Relaxed structures from a DFT study of these cases:
- a Ga dangling bond (backed by three N) with added F near the interface of SiO2 on the polar faces of Al0.25Ga0.75N
- a Ga dangling bond (backed by three N) near the interface of SiO2 on the polar faces of Al0.25Ga0.75N

They can include metastable forms and reference structures, such as a clean host or a free molecule. Learned potentials proposed many of the starting structures, and made any amorphous part.

A periodic cell (Al20FGa59H6N75O73Si33, charge +1), relaxed in r2SCAN:
267
Lattice="11.4786 0 0 -0.4415 11.4701 0 0.8757 -0.6175 24.9292" pbc="T T T"
N 2.276 8.832 0.432
N 8.466 7.159 0.491
N 4.601 11.037 0.59
N 9.385 4.137 0.672
N 6.236 4.857 0.716
N 3.269 5.701 0.695
N 0.128 6.436 0.68
N 5.394 7.912 0.671
N 1.013 3.384 0.829
N 10.729 9.55 0.832
N 1.861 0.411 0.854
N 10.356 1.118 0.926
N 7.21 1.872 0.87
N 4.12 2.675 0.941
N 7.758 10.29 0.856
Ga 8.016 5.384 1.234
Ga 1.889 7.029 1.22
Ga 10.265 7.703 1.214
Ga 4.069 9.275 1.212
Ga 3.725 0.828 1.298
Ga 11.135 4.69 1.314
Al 5.013 6.137 1.315
Ga 7.18 8.483 1.321
Al 1.023 10.064 1.254
Ga 6.769 0.054 1.351
Al 0.575 1.649 1.442
Ga 8.997 2.375 1.394
Ga 2.77 3.954 1.39
Al 9.462 10.841 1.425
Ga 5.899 3.144 1.481
N 8.029 5.434 3.24
N 5.006 6.149 3.199
N 1.937 7.031 3.208
N 10.245 7.728 3.207
N 4.066 9.203 3.241
N 1.061 10.006 3.175
N 6.754 0.061 3.313
N 3.713 0.846 3.282
N 0.615 1.659 3.31
N 8.962 2.4 3.346
N 2.8 3.991 3.337
N 11.16 4.692 3.27
N 7.086 8.44 3.288
N 9.419 10.797 3.304
N 5.907 3.179 3.403
Al 3.238 5.764 3.784
Ga 0.141 6.489 3.842
Ga 1.931 0.339 3.863
Ga 10.319 1.128 3.912
Ga 4.116 2.647 3.921
Ga 1.028 3.449 3.921
Ga 9.39 4.201 3.91
Al 6.315 4.945 3.886
Ga 8.487 7.215 3.867
Al 5.296 7.889 3.881
Al 2.317 8.778 3.862
Ga 10.757 9.513 3.85
Ga 7.643 10.249 3.907
Ga 4.548 11.002 3.924
Ga 7.206 1.847 3.955
F 5.793 8.746 5.591
N 3.194 5.952 5.674
N 4.265 7.189 5.686
N 1.924 0.396 5.816
N 6.401 4.904 5.812
N 0.161 6.474 5.833
N 8.528 7.242 5.849
N 2.242 8.835 5.786
N 10.738 9.547 5.809
N 10.361 1.177 5.855
N 7.208 1.808 5.9
N 4.137 2.666 5.877
N 1.052 3.52 5.865
N 9.474 4.214 5.869
N 7.705 10.39 5.884
N 4.558 10.971 5.901
Al 1.86 7.079 6.404
Al 4.018 9.138 6.404
Al 6.749 0.066 6.483
Ga 3.696 0.832 6.473
Ga 0.645 1.688 6.471
Ga 8.991 2.403 6.458
Ga 5.933 3.122 6.497
Ga 2.829 3.963 6.465
Al 11.204 4.725 6.452
Ga 8.146 5.444 6.537
Ga 10.335 7.769 6.457
Ga 0.997 10.111 6.463
Ga 9.484 10.873 6.456
Ga 7.515 8.65 6.61
Ga 5.238 6.045 6.731
N 11.206 4.685 8.34
N 1.946 6.974 8.301
N 4.196 9.19 8.325
N 6.77 0.099 8.383
N 3.687 0.893 8.433
N 0.673 1.607 8.417
N 8.993 2.39 8.381
N 2.848 3.946 8.388
N 10.292 7.788 8.412
N 1.073 10.119 8.435
N 9.461 10.79 8.397
N 5.894 3.222 8.453
N 8.059 5.442 8.489
N 7.163 8.489 8.476
N 5.116 6.205 8.609
Ga 2.384 8.771 8.923
Ga 10.337 1.123 8.993
Ga 7.23 1.897 9.04
Al 4.144 2.676 8.955
Ga 1.052 3.412 9.049
Ga 9.451 4.161 9.038
Ga 0.139 6.479 8.956
Ga 7.686 10.323 9.04
Ga 4.566 11.027 9.007
Al 1.972 0.389 9.063
Ga 3.267 5.705 9.067
Ga 8.553 7.227 9.144
Ga 10.794 9.558 9.104
Al 6.379 4.904 9.223
Al 5.441 8.018 9.177
N 4.11 2.738 10.788
N 10.324 1.129 10.893
N 9.459 4.107 10.946
N 0.174 6.502 10.877
N 2.379 8.695 10.857
N 7.72 10.294 10.942
N 2.011 0.404 11.011
N 7.275 1.912 10.988
N 1.018 3.323 10.991
N 3.216 5.737 11.037
N 4.547 11.021 11.004
N 8.557 7.245 11.07
N 10.847 9.589 11.1
N 6.349 4.917 11.15
Al 1.889 6.97 11.238
N 5.366 8.084 11.151
Ga 6.805 0.11 11.534
Ga 3.825 1.006 11.519
Ga 11.222 4.683 11.542
Al 0.572 1.551 11.581
Al 9.042 2.371 11.577
Ga 5.84 3.069 11.621
Ga 1.202 10.067 11.603
Ga 9.458 10.845 11.584
Ga 2.772 3.896 11.673
Ga 8.193 5.407 11.701
Ga 7.241 8.545 11.71
Al 3.958 9.345 11.671
Ga 4.998 6.216 11.825
Ga 10.354 7.752 11.771
O 5.078 1.957 13.041
O 2.676 9.766 13.109
O 11.727 0.953 13.192
H 2.829 3.792 13.189
O 6.951 -0.079 13.3
O 9.323 2.131 13.267
O 11.431 5.158 13.275
H 10.561 7.859 13.284
O 8.739 5.26 13.4
O 7.549 8.908 13.473
O 5.004 6.031 13.641
O 9.101 11.037 13.74
Si 10.313 1.084 13.982
Si 7.512 10.404 14.059
Si 10.128 5.242 14.215
O 3.276 7.697 14.577
Si 5.218 2.269 14.657
Si 3.01 9.281 14.686
O 6.4 3.407 14.758
O 4.406 10.04 14.903
Si 4.14 6.363 14.966
O 3.745 2.723 15.145
O 10.187 3.992 15.226
O 2.999 5.234 15.242
O 10.132 6.553 15.198
O 10.641 1.45 15.516
O 5.622 1.012 15.572
O 6.929 10.471 15.575
O 1.172 3.224 15.696
Si 2.701 3.75 15.832
O 1.899 9.538 15.827
O 7.77 5.595 15.882
Si 5.379 10.91 15.865
Si 11.086 2.947 16.034
Si 7.133 4.083 16.058
O 5.036 6.609 16.332
Si 8.963 6.67 16.297
O 8.648 8.267 16.518
O 10.929 9.657 16.646
O 8.142 3.018 16.738
O 5.92 4.289 17.118
Si 0.972 9.389 17.172
O 4.877 10.556 17.348
O 2.993 3.788 17.396
Si 9.482 9.394 17.355
O 10.628 3.064 17.593
O 8.623 10.746 17.631
Si 5.586 5.781 17.658
O 9.472 6.178 17.755
O 1.072 7.927 17.911
Si 9.067 2.97 18.084
O 1.441 10.53 18.245
O 6.919 6.289 18.48
O 4.389 5.649 18.725
Si 3.136 4.617 18.755
Si 5.369 -0.459 18.903
O 8.876 1.589 18.878
Si 8.424 5.783 18.929
O 9.885 8.909 18.853
Si 8.474 0.037 18.961
O 1.827 5.54 18.977
O 4.484 0.892 19.104
O 8.568 4.169 19.07
O 6.898 -0.074 19.157
Si 1.375 7.063 19.279
Si 1.685 -0.366 19.766
O 3.403 3.44 19.817
O 4.448 9.726 19.788
O 2.095 1.187 19.954
O 2.591 7.82 20.025
Si 3.582 1.856 20.068
Si 9.955 9.839 20.192
O 11.191 10.871 20.191
O 8.892 6.5 20.296
O 11.568 6.879 20.272
O 8.655 10.779 20.272
Si 3.265 9.115 20.718
O 2.152 10.285 20.822
Si 10.181 7.123 21.06
O 10.046 8.716 21.332
O 4.334 1.881 21.495
O 5.784 -0.275 22.069
O 3.636 8.671 22.245
Si 5.241 1.14 22.579
O 10.101 6.449 22.57
O 6.142 8.622 23.139
O 5.335 4.159 23.223
O 1.54 7.305 23.226
O 11.474 4.244 23.27
O 2.732 4.693 23.316
O 6.439 1.911 23.365
O 10.171 1.889 23.379
O 8.772 4.091 23.358
O 7.384 6.233 23.389
O 1.532 0.874 23.488
O 4.667 6.59 23.516
Si 2.678 8.377 23.535
Ga 6.001 10.355 23.514
O 8.185 -0.579 23.588
Ga 1.165 5.562 23.646
O 8.715 8.31 23.567
O 10.319 10.327 23.636
O 4.122 0.629 23.722
Ga 7.012 3.69 23.695
Si 8.941 6.724 23.672
O 1.97 9.854 23.673
Si 10.194 3.438 23.777
Si 4.185 5.057 23.816
Si 6.135 7.221 23.816
Ga 11.266 0.573 23.866
Si 2.701 -0.063 24.019
Si 8.844 9.833 24.007
H 1.912 2.754 24.732
H 11.541 9.028 24.741
H 8.05 1.219 24.773
H 5.097 2.095 24.856

A periodic cell (Al20FGa59H6N75O73Si33, charge +1), relaxed in r2SCAN:
267
Lattice="11.4786 0 0 -0.4415 11.4701 0 0.8757 -0.6175 24.9292" pbc="T T T"
N 2.328 8.81 0.439
N 8.514 7.125 0.465
N 4.641 11.04 0.59
N 9.419 4.119 0.672
N 6.252 4.863 0.742
N 3.308 5.693 0.712
N 0.18 6.414 0.694
N 5.427 7.899 0.666
N 1.053 3.375 0.834
N 10.795 9.515 0.805
N 1.893 0.395 0.854
N 10.397 1.129 0.897
N 7.233 1.87 0.876
N 4.144 2.675 0.948
N 7.799 10.287 0.855
Ga 8.046 5.363 1.234
Ga 10.311 7.676 1.207
Ga 7.233 8.451 1.246
Ga 4.115 9.275 1.208
Ga 3.755 0.829 1.296
Ga 11.168 4.671 1.324
Ga 1.937 7.009 1.253
Al 1.084 10.04 1.254
Al 9.545 10.834 1.339
Ga 6.804 0.052 1.352
Al 0.612 1.642 1.437
Ga 9.025 2.361 1.392
Ga 2.799 3.956 1.418
Al 5.031 6.147 1.364
Ga 5.919 3.144 1.497
N 8.051 5.399 3.227
N 1.991 7.002 3.248
N 10.298 7.695 3.195
N 7.189 8.406 3.197
N 4.14 9.218 3.229
N 1.142 9.967 3.18
N 9.54 10.779 3.22
N 6.826 0.028 3.34
N 3.742 0.845 3.28
N 0.64 1.637 3.305
N 8.98 2.367 3.345
N 11.18 4.668 3.276
N 5.022 6.204 3.272
N 5.919 3.179 3.416
N 2.818 3.989 3.357
Ga 7.782 10.181 3.682
Al 5.452 7.974 3.849
Ga 10.835 9.471 3.823
Ga 1.956 0.317 3.855
Ga 10.343 1.1 3.897
Ga 4.124 2.646 3.942
Ga 1.043 3.423 3.937
Ga 9.408 4.17 3.915
Al 6.331 4.958 3.905
Al 3.276 5.739 3.898
Ga 0.187 6.458 3.859
Ga 8.551 7.158 3.862
Al 2.412 8.746 3.873
Ga 4.58 11.017 3.929
Ga 7.219 1.847 3.97
N 8.122 9.845 5.658
N 1.863 0.343 5.808
N 10.293 1.097 5.846
N 6.325 5.009 5.809
N 3.243 5.766 5.806
N 0.214 6.427 5.84
N 8.601 7.108 5.822
N 5.454 8.055 5.778
N 2.435 8.734 5.807
N 10.839 9.462 5.786
N 7.144 1.918 5.92
N 4.09 2.672 5.892
N 0.994 3.441 5.873
N 9.459 4.157 5.868
F 6.769 10.56 5.942
N 4.44 11.089 5.914
Al 1.939 6.985 6.42
Ga 3.557 0.899 6.498
Ga 0.583 1.642 6.476
Ga 8.965 2.376 6.477
Ga 5.851 3.278 6.5
Ga 2.765 3.984 6.464
Al 11.187 4.687 6.453
Ga 8.106 5.382 6.523
Ga 5.001 6.268 6.503
Ga 10.342 7.702 6.454
Ga 7.242 8.265 6.517
Al 4.151 9.284 6.468
Ga 1.098 10.017 6.459
Ga 9.618 10.782 6.486
Al 6.379 0.438 6.672
N 11.177 4.68 8.339
N 1.928 6.978 8.321
N 0.627 1.591 8.421
N 8.961 2.392 8.394
N 2.797 3.942 8.4
N 10.28 7.781 8.402
N 7.141 8.49 8.444
N 4.175 9.258 8.383
N 1.062 10.108 8.427
N 9.433 10.785 8.387
N 6.7 0.175 8.458
N 3.636 0.918 8.454
N 5.843 3.259 8.457
N 8.031 5.447 8.476
N 5.055 6.271 8.5
Ga 2.373 8.768 8.939
Ga 10.296 1.122 9.007
Al 4.094 2.704 8.971
Ga 9.419 4.176 9.038
Ga 3.265 5.707 9.048
Ga 0.124 6.473 8.952
Ga 7.639 10.308 8.986
Al 1.931 0.386 9.079
Ga 7.199 1.974 9.094
Ga 1.022 3.406 9.052
Ga 8.53 7.243 9.119
Ga 10.778 9.54 9.1
Ga 4.498 11.06 9.098
Al 6.31 4.979 9.154
Al 5.415 8.029 9.162
N 4.076 2.751 10.803
N 10.287 1.134 10.903
N 9.428 4.118 10.944
N 0.148 6.506 10.874
N 2.351 8.703 10.873
N 7.678 10.313 10.903
N 1.981 0.408 11.022
N 7.244 1.95 11.023
N 0.983 3.324 10.994
N 3.195 5.743 11.03
N 6.308 4.955 11.11
N 8.532 7.261 11.051
N 5.336 8.101 11.149
N 10.818 9.597 11.09
N 4.509 11.046 11.059
Al 1.865 6.971 11.223
Ga 6.782 0.133 11.536
Ga 11.192 4.69 11.537
Ga 3.791 1.035 11.569
Al 0.541 1.557 11.587
Al 9.016 2.392 11.595
Ga 5.801 3.112 11.618
Ga 1.172 10.071 11.614
Ga 9.418 10.846 11.566
Ga 2.735 3.915 11.675
Ga 8.155 5.425 11.678
Ga 7.211 8.56 11.686
Al 3.929 9.352 11.688
Ga 4.966 6.236 11.817
Ga 10.325 7.755 11.76
O 5.039 1.971 13.046
O 2.644 9.778 13.121
O 11.713 0.963 13.2
H 2.782 3.806 13.192
O 6.95 -0.049 13.301
O 9.311 2.144 13.279
O 11.395 5.161 13.27
H 10.534 7.871 13.272
O 8.7 5.266 13.383
O 7.531 8.929 13.449
O 4.975 6.041 13.636
O 9.089 11.044 13.737
Si 10.298 1.091 13.985
Si 7.501 10.417 14.052
Si 10.088 5.248 14.202
O 3.25 7.706 14.585
Si 5.189 2.276 14.661
Si 2.994 9.291 14.69
O 6.372 3.416 14.755
O 4.398 10.043 14.888
Si 4.118 6.372 14.966
O 3.718 2.726 15.155
O 10.152 4.005 15.224
O 10.096 6.563 15.18
O 2.981 5.241 15.254
O 10.621 1.461 15.52
O 5.602 1.017 15.569
O 6.916 10.477 15.569
O 1.143 3.244 15.694
Si 2.676 3.757 15.838
O 1.9 9.563 15.842
O 7.742 5.607 15.876
Si 5.365 10.914 15.856
Si 11.058 2.963 16.03
Si 7.107 4.093 16.051
O 5.016 6.621 16.331
Si 8.939 6.68 16.288
O 8.636 8.28 16.52
O 10.926 9.661 16.643
O 8.116 3.03 16.734
O 5.895 4.298 17.113
Si 0.967 9.397 17.178
O 4.86 10.558 17.338
O 2.965 3.782 17.404
Si 9.479 9.403 17.351
O 10.603 3.082 17.59
O 8.623 10.759 17.622
Si 5.564 5.79 17.654
O 9.449 6.183 17.743
O 1.075 7.927 17.901
Si 9.042 2.983 18.078
O 1.426 10.529 18.266
O 6.897 6.301 18.475
O 4.369 5.651 18.723
Si 3.121 4.612 18.76
Si 5.363 -0.46 18.892
O 8.855 1.602 18.871
Si 8.402 5.793 18.919
O 9.888 8.927 18.851
Si 8.467 0.047 18.95
O 1.812 5.535 18.987
O 6.893 -0.081 19.142
O 4.482 0.892 19.104
O 8.542 4.18 19.068
Si 1.372 7.065 19.27
Si 1.687 -0.37 19.79
O 3.401 3.437 19.823
O 4.447 9.725 19.779
O 2.104 1.18 19.983
O 2.591 7.816 20.016
Si 3.59 1.855 20.079
Si 9.949 9.852 20.193
O 11.194 10.873 20.225
O 8.876 6.516 20.28
O 11.557 6.905 20.253
O 8.654 10.798 20.264
Si 3.272 9.105 20.712
O 2.158 10.272 20.837
Si 10.17 7.133 21.038
O 10.018 8.723 21.332
O 4.362 1.882 21.497
O 5.815 -0.274 22.069
O 3.669 8.647 22.228
O 10.111 6.439 22.536
Si 5.272 1.14 22.581
O 5.365 4.154 23.229
O 1.583 7.286 23.235
O 6.164 8.615 23.153
O 11.496 4.255 23.274
O 2.767 4.661 23.337
O 6.472 1.908 23.37
O 10.205 1.893 23.352
O 8.799 4.097 23.384
O 7.403 6.223 23.377
O 1.572 0.848 23.467
O 4.683 6.58 23.518
Si 2.732 8.351 23.535
Ga 6.035 10.353 23.509
O 8.744 8.288 23.588
O 7.782 10.879 23.572
O 4.158 0.624 23.728
Ga 7.036 3.69 23.714
Ga 1.211 5.546 23.661
Si 8.967 6.694 23.653
O 2.031 9.831 23.677
O 10.359 10.318 23.666
Ga 11.302 0.581 23.843
Si 10.226 3.435 23.779
Si 4.217 5.044 23.835
Si 6.154 7.206 23.815
Si 2.74 -0.08 24.016
Si 8.876 9.82 24.001
H 1.963 2.755 24.738
H 11.643 8.961 24.71
H 8.06 1.22 24.779
H 5.114 2.105 24.863

A periodic cell (Al20FGa59H6N75O73Si33, net moment 1 μB), relaxed in r2SCAN:
267
Lattice="11.4786 0 0 -0.4415 11.4701 0 0.8757 -0.6175 24.9292" pbc="T T T"
N 2.275 8.832 0.41
N 8.514 7.154 0.456
N 4.624 11.062 0.551
N 9.412 4.151 0.682
N 6.243 4.903 0.747
N 3.303 5.722 0.725
N 0.165 6.44 0.702
N 5.428 7.934 0.65
N 7.233 1.925 0.83
N 10.749 9.559 0.839
N 7.79 10.327 0.81
N 1.881 0.408 0.856
N 10.377 1.126 0.925
N 4.136 2.696 0.945
N 1.042 3.391 0.855
Ga 10.296 7.706 1.227
Ga 4.077 9.293 1.179
Ga 6.799 0.1 1.31
Ga 3.749 0.843 1.299
Ga 11.161 4.696 1.341
Ga 8.039 5.402 1.252
Ga 1.922 7.031 1.267
Ga 7.24 8.499 1.262
Al 1.047 10.06 1.281
Ga 9.018 2.388 1.402
Ga 2.795 3.978 1.434
Al 5.029 6.196 1.388
Al 9.48 10.849 1.435
Al 0.597 1.65 1.458
Ga 5.914 3.174 1.496
N 4.014 9.214 3.12
N 6.789 0.163 3.237
N 8.049 5.424 3.246
N 10.302 7.71 3.212
N 7.251 8.414 3.166
N 1.081 9.988 3.2
N 3.715 0.869 3.275
N 0.629 1.645 3.324
N 8.99 2.407 3.349
N 11.178 4.685 3.29
N 5.019 6.242 3.29
N 1.968 6.998 3.258
N 9.45 10.796 3.309
N 5.907 3.221 3.41
N 2.816 4.003 3.367
Ga 1.952 0.324 3.881
Ga 10.329 1.115 3.935
Ga 9.405 4.201 3.93
Al 6.32 4.99 3.93
Al 3.28 5.758 3.918
Ga 0.179 6.473 3.879
Ga 8.544 7.2 3.874
Al 5.449 8.054 3.894
Al 2.368 8.756 3.858
Ga 10.778 9.498 3.867
Ga 7.65 10.263 3.906
Ga 4.573 11.02 3.899
Ga 7.216 1.887 3.953
Ga 4.125 2.654 3.95
Ga 1.042 3.433 3.95
F 5.847 9.667 4.583
N 1.925 0.344 5.832
N 6.33 4.938 5.833
N 3.221 5.735 5.826
N 8.528 7.235 5.846
N 2.411 8.734 5.805
N 10.79 9.509 5.822
N 10.326 1.114 5.874
N 7.196 1.826 5.901
N 4.106 2.655 5.896
N 0.991 3.44 5.886
N 9.445 4.208 5.883
N 0.188 6.449 5.861
N 5.385 7.89 5.897
N 7.694 10.318 5.928
N 4.537 11.061 5.945
Al 1.936 6.981 6.425
Al 6.759 0.072 6.485
Ga 3.676 0.859 6.511
Ga 0.613 1.625 6.482
Ga 8.976 2.39 6.462
Ga 5.899 3.162 6.495
Ga 2.773 3.956 6.466
Al 11.184 4.697 6.461
Ga 8.074 5.456 6.52
Ga 10.302 7.742 6.46
Ga 7.16 8.49 6.505
Al 4.156 9.243 6.461
Ga 1.073 10.027 6.455
Ga 9.458 10.781 6.478
Ga 4.997 6.175 6.559
N 1.935 6.956 8.336
N 6.766 0.097 8.396
N 0.65 1.575 8.431
N 8.979 2.378 8.388
N 2.808 3.913 8.409
N 11.186 4.665 8.351
N 10.281 7.769 8.418
N 4.182 9.225 8.391
N 1.075 10.091 8.433
N 9.458 10.766 8.421
N 3.662 0.893 8.473
N 5.868 3.211 8.459
N 8.037 5.436 8.483
N 7.141 8.469 8.487
N 5.057 6.21 8.557
Ga 0.127 6.462 8.947
Ga 2.387 8.755 8.931
Ga 10.316 1.101 8.995
Ga 7.21 1.895 9.037
Al 4.116 2.674 8.965
Ga 1.035 3.385 9.05
Ga 9.421 4.16 9.027
Ga 7.668 10.273 9.008
Ga 4.559 11.039 9.029
Al 1.954 0.365 9.068
Ga 3.268 5.673 9.063
Ga 8.523 7.232 9.114
Ga 10.795 9.531 9.092
Al 6.324 4.93 9.16
Al 5.424 7.991 9.16
N 4.087 2.731 10.804
N 10.303 1.119 10.9
N 9.439 4.097 10.943
N 0.152 6.49 10.876
N 2.362 8.682 10.871
N 7.699 10.283 10.934
N 1.988 0.387 11.02
N 7.259 1.907 10.991
N 0.993 3.306 10.997
N 4.534 11.02 11.029
N 6.323 4.919 11.123
N 3.196 5.715 11.053
N 8.541 7.238 11.062
N 10.835 9.577 11.099
Al 1.874 6.953 11.21
N 5.346 8.07 11.164
Ga 6.793 0.105 11.534
Ga 3.803 0.996 11.513
Ga 11.203 4.672 11.528
Al 0.552 1.539 11.585
Al 9.019 2.363 11.58
Ga 5.823 3.072 11.604
Ga 1.188 10.05 11.602
Ga 9.434 10.827 11.551
Ga 2.747 3.886 11.682
Ga 8.159 5.403 11.677
Ga 7.217 8.536 11.701
Al 3.948 9.332 11.666
Ga 4.975 6.209 11.816
Ga 10.333 7.738 11.751
O 5.082 1.965 13.048
O 2.671 9.761 13.115
O 11.716 0.955 13.203
H 2.776 3.757 13.2
O 6.951 -0.075 13.304
O 9.309 2.13 13.273
O 11.403 5.14 13.268
H 10.53 7.855 13.27
O 8.71 5.236 13.386
O 7.538 8.906 13.469
O 4.993 6.025 13.643
O 9.093 11.032 13.762
Si 10.298 1.078 13.982
Si 7.509 10.4 14.058
Si 10.102 5.233 14.2
O 3.273 7.698 14.605
Si 5.217 2.268 14.655
Si 3.007 9.282 14.683
O 6.396 3.409 14.769
O 4.401 10.043 14.909
Si 4.137 6.36 14.967
O 3.745 2.718 15.153
O 10.173 4.004 15.239
O 10.102 6.557 15.169
O 2.993 5.233 15.253
O 10.628 1.457 15.517
O 5.623 1.015 15.579
O 6.923 10.465 15.577
O 1.165 3.228 15.696
Si 2.698 3.746 15.83
O 1.892 9.552 15.819
O 7.757 5.596 15.879
Si 5.377 10.911 15.865
Si 11.079 2.95 16.03
Si 7.128 4.08 16.063
O 5.037 6.6 16.335
Si 8.949 6.675 16.283
O 8.641 8.272 16.513
O 10.922 9.664 16.637
O 8.143 3.02 16.743
O 5.924 4.283 17.134
Si 0.968 9.399 17.16
Si 9.476 9.401 17.346
O 2.992 3.777 17.397
O 4.877 10.557 17.352
O 10.63 3.067 17.594
O 8.618 10.754 17.625
Si 5.586 5.778 17.66
O 9.469 6.179 17.736
O 1.074 7.937 17.896
Si 9.07 2.974 18.085
O 1.436 10.541 18.233
O 6.92 6.294 18.477
Si 3.134 4.615 18.75
O 4.39 5.644 18.728
O 9.882 8.916 18.842
Si 5.368 -0.453 18.903
O 8.88 1.595 18.881
Si 8.427 5.79 18.919
Si 8.472 0.043 18.958
O 1.827 5.544 18.954
O 4.482 0.899 19.1
O 8.574 4.177 19.069
O 6.896 -0.06 19.154
Si 1.382 7.069 19.261
Si 1.682 -0.364 19.757
O 3.393 3.443 19.819
O 4.449 9.738 19.796
O 2.097 1.187 19.955
O 2.604 7.819 20.002
Si 3.581 1.86 20.07
O 11.573 6.886 20.245
Si 9.955 9.845 20.182
O 11.184 10.886 20.169
O 8.898 6.518 20.274
O 8.651 10.778 20.265
Si 3.264 9.111 20.716
O 2.14 10.272 20.806
Si 10.192 7.128 21.042
O 10.063 8.721 21.316
O 4.34 1.888 21.491
O 5.808 -0.251 22.067
O 3.633 8.662 22.239
O 10.115 6.444 22.537
Si 5.25 1.158 22.583
O 6.16 8.623 23.111
O 5.345 4.155 23.245
O 1.532 7.311 23.21
O 6.453 1.942 23.346
O 11.491 4.269 23.276
O 2.758 4.701 23.348
O 10.206 1.909 23.375
O 8.793 4.098 23.375
O 7.411 6.239 23.369
O 8.214 -0.578 23.526
O 1.556 0.893 23.495
O 4.699 6.587 23.509
O 8.752 8.315 23.55
Si 2.669 8.383 23.539
Ga 6.027 10.357 23.509
O 1.982 9.871 23.647
O 10.351 10.348 23.584
O 4.136 0.642 23.718
Ga 7.031 3.735 23.732
Ga 1.192 5.572 23.676
Si 8.972 6.725 23.655
Si 10.221 3.454 23.794
Si 6.162 7.228 23.81
Ga 11.29 0.587 23.873
Si 4.209 5.07 23.854
Si 2.717 -0.056 24.026
Si 8.88 9.849 23.972
H 8.085 1.302 24.734
H 11.567 9.035 24.747
H 1.947 2.763 24.758
H 5.098 2.13 24.861
